Relaxed point defects in GeSi3O8 (P3221)

Each is one defect in a periodic cell, named by the atoms that it adds and removes. Nearby atoms may have rearranged, and its site needn't be the most stable one. Unless it was free, the lattice is the bulk crystal's, which may come from another functional.

One interstitial Ca atom (CaGe6O48Si18, charge +2), loosely relaxed in r2SCAN:
73
Lattice="4.9392 -8.5549 0 -4.9392 -8.5549 0 0 0 -10.9303" pbc="T T T"
Si 1.281 -14.834 -10.874
Si -1.231 -10.571 -10.851
Ge 3.794 -10.501 -10.862
O 0.325 -10.488 -10.423
O -2.137 -6.018 -10.398
O 2.865 -5.958 -10.382
O 0.433 -1.598 -10.194
O 0.417 -6.694 -10.006
O 0.476 -15.497 -9.608
O 2.774 -11.088 -9.564
O -2.098 -10.9 -9.513
Si -1.025 -6.515 -9.346
Si 1.227 -10.882 -9.152
Ge 3.796 -6.574 -9.054
Si -3.6 -10.692 -8.974
O -1.401 -7.999 -8.786
O 0.706 -12.226 -8.43
O 0.736 -3.476 -8.331
O 3.266 -8.055 -8.182
O 1.081 -9.653 -8.087
O -0.948 -5.51 -8.092
O -3.574 -9.543 -7.765
O -1.061 -14.032 -7.684
Ge -2.237 -8.425 -7.352
Si 1.983 -8.62 -7.294
Si -0.187 -4.325 -7.322
Si -0.162 -12.773 -7.193
O 1.156 -7.391 -6.694
O -3.217 -7.087 -6.68
O -1.378 -3.41 -6.697
O -1.105 -11.623 -6.571
Ca 4.805 -8.363 -6.334
O 2.781 -9.366 -6.055
O 0.74 -4.885 -6.124
O 0.849 -13.252 -6
O -1.347 -9.05 -6.01
Si 1.26 -6.279 -5.503
Ge 3.45 -10.873 -5.364
Si -1.13 -10.534 -5.378
Si -3.422 -6.031 -5.426
O 2.809 -6.149 -5.027
O 0.139 -1.707 -4.934
O -2.049 -5.795 -4.67
O 0.277 -10.457 -4.612
O 0.411 -15.414 -4.507
O -2.318 -10.915 -4.36
O 0.359 -6.745 -4.254
O 2.644 -11.376 -3.937
Si 1.154 -2.237 -3.723
Ge 3.796 -6.591 -3.642
Si -1.083 -6.519 -3.569
Si 1.185 -10.923 -3.366
O -1.694 -7.954 -3.151
O 0.609 -3.651 -3.181
O 3.314 -8.179 -3.09
O 0.593 -12.247 -2.703
O -3.811 -9.73 -2.507
O -1.232 -14.031 -2.319
O 1.342 -9.72 -2.312
O -1.001 -5.526 -2.306
Si -0.139 -4.236 -1.857
Ge -2.706 -8.544 -1.847
Si 2.327 -8.537 -1.831
Si -0.364 -12.876 -1.575
O 1.5 -7.219 -1.404
O -3.717 -7.254 -1.24
O -1.118 -3.121 -1.22
O -1.385 -11.767 -1.005
O 0.947 -4.716 -0.754
O -1.692 -9.169 -0.574
O 3.187 -8.973 -0.526
O 0.553 -13.462 -0.38
Si 1.433 -6.149 -0.197

One interstitial Ca atom (CaGe6O48Si18), loosely relaxed in r2SCAN:
73
Lattice="4.9392 -8.5549 0 -4.9392 -8.5549 0 0 0 -10.9303" pbc="T T T"
Si -1.128 -10.411 -10.803
Si 1.253 -6.211 -10.849
O -2.095 -6.313 -10.56
O 2.746 -5.965 -10.295
O 0.406 -1.706 -10.308
O 0.271 -10.064 -10.104
O 2.647 -11.1 -9.824
O 0.447 -15.38 -9.745
O -2.109 -11.082 -9.723
O 0.331 -6.922 -9.729
Si -1.204 -6.719 -9.268
Si 1.324 -2.409 -9.157
Si 1.269 -10.788 -9.055
Ge 3.789 -6.621 -9.06
O 0.872 -3.92 -8.797
O 0.655 -12.205 -8.563
O -1.729 -8.072 -8.561
O 3.329 -8.188 -8.455
O -1.257 -5.508 -8.221
O -1.137 -13.998 -7.763
O -3.605 -10.029 -7.827
O 1.393 -9.805 -7.787
Si -0.234 -4.368 -7.688
Si -0.13 -12.823 -7.3
O -1.03 -3.056 -7.325
Ge -2.638 -8.724 -7.221
Si 2.441 -8.729 -7.185
O 1.628 -7.452 -6.59
O -0.957 -11.674 -6.541
O -3.733 -7.579 -6.429
O 0.549 -5.039 -6.433
O 0.936 -13.465 -6.258
O 3.324 -9.415 -6.05
O -1.559 -9.203 -5.923
Si 1.262 -6.218 -5.634
Si 1.312 -14.808 -5.483
Ge -1.482 -2.809 -5.533
Si -0.972 -10.599 -5.338
O 2.606 -5.555 -4.969
O 0.447 -2.34 -4.917
O -2.18 -6.095 -4.823
O 0.493 -10.348 -4.724
O 0.331 -6.744 -4.42
O 0.203 -15.144 -4.312
Ca 4.54 -8.894 -4.284
O -1.931 -11.183 -4.155
Si -1.095 -6.544 -3.706
Si 1.458 -2.568 -3.701
Ge -1.373 -14.647 -3.631
O 2.954 -10.307 -3.565
Si 1.403 -10.567 -3.383
O -1.555 -7.962 -3.087
O 3 -7.667 -3.067
O 0.982 -12.045 -2.818
O -3.66 -9.742 -2.755
O 1.073 -3.831 -2.78
O -1.011 -5.425 -2.549
O -1.139 -13.617 -2.291
O 0.994 -9.429 -2.27
Ge -2.667 -8.556 -1.886
Si 2.143 -8.376 -1.839
Si -0.125 -4.306 -1.789
Si -0.014 -12.616 -1.692
O -3.804 -7.316 -1.375
O -1.109 -3.116 -1.349
O 1.315 -7.158 -1.21
O -0.899 -11.435 -1.082
O 3.224 -8.949 -0.763
O 0.827 -13.398 -0.559
O -1.803 -9.072 -0.473
O 0.583 -4.849 -0.447
Ge 3.755 -10.478 -0.079
Si -3.64 -6.312 -0.09

One interstitial Ca atom (CaGe6O48Si18, charge -2), loosely relaxed in r2SCAN:
73
Lattice="4.9392 -8.5549 0 -4.9392 -8.5549 0 0 0 -10.9303" pbc="T T T"
Si 1.385 -6.207 -10.889
Ge -1.075 -2.04 -10.885
O -2.001 -5.697 -10.608
O 0.483 -10.467 -10.4
O 2.89 -6.037 -10.343
O 0.543 -1.756 -10.291
O -1.911 -11.121 -9.773
O 0.576 -15.13 -9.665
O 0.394 -6.659 -9.719
O 2.836 -11.203 -9.61
Si -1.153 -6.304 -9.337
Si -3.361 -10.852 -9.119
Si 1.361 -10.821 -9.09
Ge -1.022 -15.022 -8.996
O -1.923 -7.64 -9.029
O 1.18 -3.824 -8.695
O 0.765 -12.08 -8.278
O 3.529 -7.985 -8.187
O -1.071 -5.159 -8.185
O 1.383 -9.521 -8.142
O -3.159 -9.719 -8.015
O -1.173 -13.783 -7.777
Si 0.01 -4.089 -7.587
Ge -1.791 -8.471 -7.355
O -0.506 -2.624 -7.273
Si 2.298 -8.561 -7.223
Si -0.192 -12.675 -7.116
O 1.38 -7.31 -6.762
O -3.303 -7.231 -6.756
O -1.081 -11.525 -6.449
Ca -4.568 -9.181 -6.355
O 0.655 -4.831 -6.276
O 0.695 -13.406 -5.977
O 2.998 -9.296 -5.998
Si 1.19 -6.186 -5.615
O -2.41 -9.407 -5.461
Si -3.606 -6.268 -5.527
Ge 3.297 -11.242 -5.405
Si -1.399 -10.583 -5.144
O 2.633 -5.904 -4.937
O 0.127 -2.142 -4.719
O 0.215 -15.629 -4.587
O 0.065 -10.168 -4.551
O -2.336 -5.941 -4.588
O 0.18 -6.715 -4.465
O -2.203 -11.466 -4.032
O 2.64 -10.694 -3.743
Ge 3.666 -6.644 -3.745
Si -1.2 -6.579 -3.643
Si 1.207 -2.516 -3.608
Si 1.105 -10.675 -3.408
O -1.623 -8.038 -3.117
O 0.63 -12.184 -3.019
O 3.021 -8.087 -3.03
O 0.735 -3.909 -2.944
O -1.111 -14.077 -2.418
O -3.699 -9.901 -2.438
O -1.06 -5.63 -2.342
O 1.023 -9.643 -2.134
Si -0.23 -12.857 -1.854
Ge -2.64 -8.648 -1.837
Si -0.196 -4.404 -1.753
Si 2.172 -8.572 -1.737
O -1.158 -11.713 -1.21
O -3.602 -7.345 -1.159
O -1.164 -3.232 -1.225
O 1.381 -7.298 -1.142
O 0.747 -13.401 -0.698
O -1.526 -9.184 -0.608
O 3.194 -9.097 -0.581
O 0.809 -4.834 -0.565
Si -3.512 -6.155 -0.05
Si -1.016 -10.602 -0.049

One interstitial Ca atom (CaGe6O48Si18, charge -1, atomic moments summing to 0.7 μB), loosely relaxed in r2SCAN:
73
Lattice="4.9392 -8.5549 0 -4.9392 -8.5549 0 0 0 -10.9303" pbc="T T T"
Si -1.094 -10.5 -10.856
Si 1.273 -6.204 -10.828
O -1.998 -6.382 -10.495
O 0.449 -1.685 -10.379
O 2.781 -5.952 -10.33
O 0.338 -10.176 -10.21
O 2.737 -11.119 -9.805
O 0.484 -15.377 -9.742
O -2.074 -11.032 -9.695
O 0.408 -6.826 -9.612
Si -1.134 -6.675 -9.168
Si 1.343 -2.345 -9.182
Si 1.313 -10.856 -9.11
Ge 3.811 -6.608 -9.088
O 0.873 -3.846 -8.806
O 0.708 -12.252 -8.568
O 3.293 -8.147 -8.45
O -1.646 -8.018 -8.442
O -1.254 -5.413 -8.188
O -3.622 -9.928 -7.883
O 1.378 -9.853 -7.866
O -1.142 -13.952 -7.833
Si -0.207 -4.285 -7.663
Si -0.124 -12.823 -7.307
O -0.984 -2.963 -7.297
Ge -2.658 -8.669 -7.177
Si 2.322 -8.703 -7.244
O 1.292 -7.526 -6.8
O -0.95 -11.645 -6.582
O -3.769 -7.55 -6.389
O 0.599 -4.978 -6.439
O 0.903 -13.459 -6.236
O 3.166 -9.331 -6.041
O -1.601 -9.207 -5.891
Si 1.248 -6.287 -5.76
Ge -1.558 -2.723 -5.542
Si 1.238 -14.787 -5.4
Si -1.016 -10.614 -5.342
O 2.763 -6.026 -5.313
O 0.336 -2.221 -4.926
O -2.21 -6.067 -4.812
O 0.421 -10.379 -4.668
O 0.32 -6.687 -4.485
Ca 4.395 -8.748 -4.276
O 0.169 -15.094 -4.234
O -2.036 -11.206 -4.22
Si -1.092 -6.532 -3.743
Si 1.367 -2.495 -3.739
Ge -1.512 -14.45 -3.576
O 2.893 -10.299 -3.547
Si 1.349 -10.599 -3.336
O -1.515 -7.971 -3.136
O 2.871 -7.598 -3.048
O 0.952 -12.086 -2.785
O -3.689 -9.682 -2.78
O 1.006 -3.782 -2.836
O -1 -5.455 -2.542
O 0.953 -9.468 -2.218
O -0.756 -14.059 -1.952
Ge -2.622 -8.551 -1.922
Si 2.1 -8.37 -1.842
Si -0.127 -4.315 -1.805
Si 0.091 -12.758 -1.587
O -1.116 -3.137 -1.351
O -3.682 -7.3 -1.324
O 1.221 -7.247 -1.102
O -0.932 -11.632 -1.045
O 3.216 -8.957 -0.785
O -1.73 -9.17 -0.572
O 0.634 -4.847 -0.487
O 1.104 -13.312 -0.435
Ge 3.777 -10.47 -0.108
Si -3.533 -6.3 -0.044

One interstitial Ca atom (CaGe6O48Si18, charge +1, atomic moments summing to 0.7 μB), loosely relaxed in r2SCAN:
73
Lattice="4.9392 -8.5549 0 -4.9392 -8.5549 0 0 0 -10.9303" pbc="T T T"
Si 1.244 -6.208 -10.854
Si -1.126 -10.417 -10.768
O -2.094 -6.317 -10.575
O 2.737 -5.956 -10.302
O 0.432 -1.699 -10.324
O 0.286 -10.064 -10.09
O 0.449 -15.387 -9.75
O 2.682 -11.087 -9.792
O -2.109 -11.078 -9.677
O 0.327 -6.915 -9.727
Si -1.217 -6.737 -9.281
Ge 3.793 -6.611 -9.076
Si 1.314 -2.39 -9.14
Si 1.286 -10.79 -9.042
O 0.793 -3.876 -8.761
O 0.666 -12.208 -8.57
O -1.751 -8.091 -8.577
O 3.31 -8.177 -8.476
O -1.282 -5.544 -8.206
O -1.111 -14.02 -7.752
O -3.66 -10.002 -7.812
O 1.426 -9.827 -7.752
Si -0.272 -4.413 -7.663
Si -0.13 -12.817 -7.31
Ge -2.666 -8.7 -7.223
Si 2.455 -8.715 -7.197
O -1.151 -3.141 -7.242
O -0.992 -11.67 -6.581
O 1.653 -7.469 -6.544
O -3.737 -7.549 -6.391
O 0.537 -5.048 -6.414
O 0.947 -13.405 -6.239
O 3.412 -9.383 -6.075
O -1.597 -9.201 -5.925
Si 1.256 -6.227 -5.609
Si 1.319 -14.755 -5.472
Ge -1.324 -2.635 -5.512
Si -1.004 -10.604 -5.374
O 2.588 -5.544 -4.942
O 0.461 -2.301 -4.936
O 0.472 -10.367 -4.769
O -2.175 -6.043 -4.806
O 0.32 -6.749 -4.4
O 0.205 -15.085 -4.297
Ca 4.641 -8.801 -4.283
O -1.942 -11.196 -4.174
O 2.956 -10.563 -3.819
Si -1.107 -6.54 -3.688
Si 1.467 -2.568 -3.689
Ge -1.383 -14.633 -3.613
Si 1.383 -10.655 -3.458
O -1.564 -7.968 -3.086
O 3.037 -7.698 -3.077
O 0.918 -12.091 -2.857
O -3.657 -9.744 -2.761
O 1.029 -3.836 -2.816
O -1.033 -5.426 -2.525
O 1.169 -9.496 -2.341
O -1.195 -13.632 -2.244
Ge -2.659 -8.562 -1.867
Si 2.18 -8.359 -1.818
Si -0.147 -4.298 -1.784
Si -0.047 -12.631 -1.679
O -3.811 -7.33 -1.378
O -1.108 -3.072 -1.372
O 1.298 -7.179 -1.213
O -0.899 -11.43 -1.061
O 3.264 -8.93 -0.756
O 0.827 -13.404 -0.57
O -1.792 -9.079 -0.459
O 0.581 -4.841 -0.454
Ge 3.772 -10.465 -0.064
Si -3.642 -6.317 -0.098
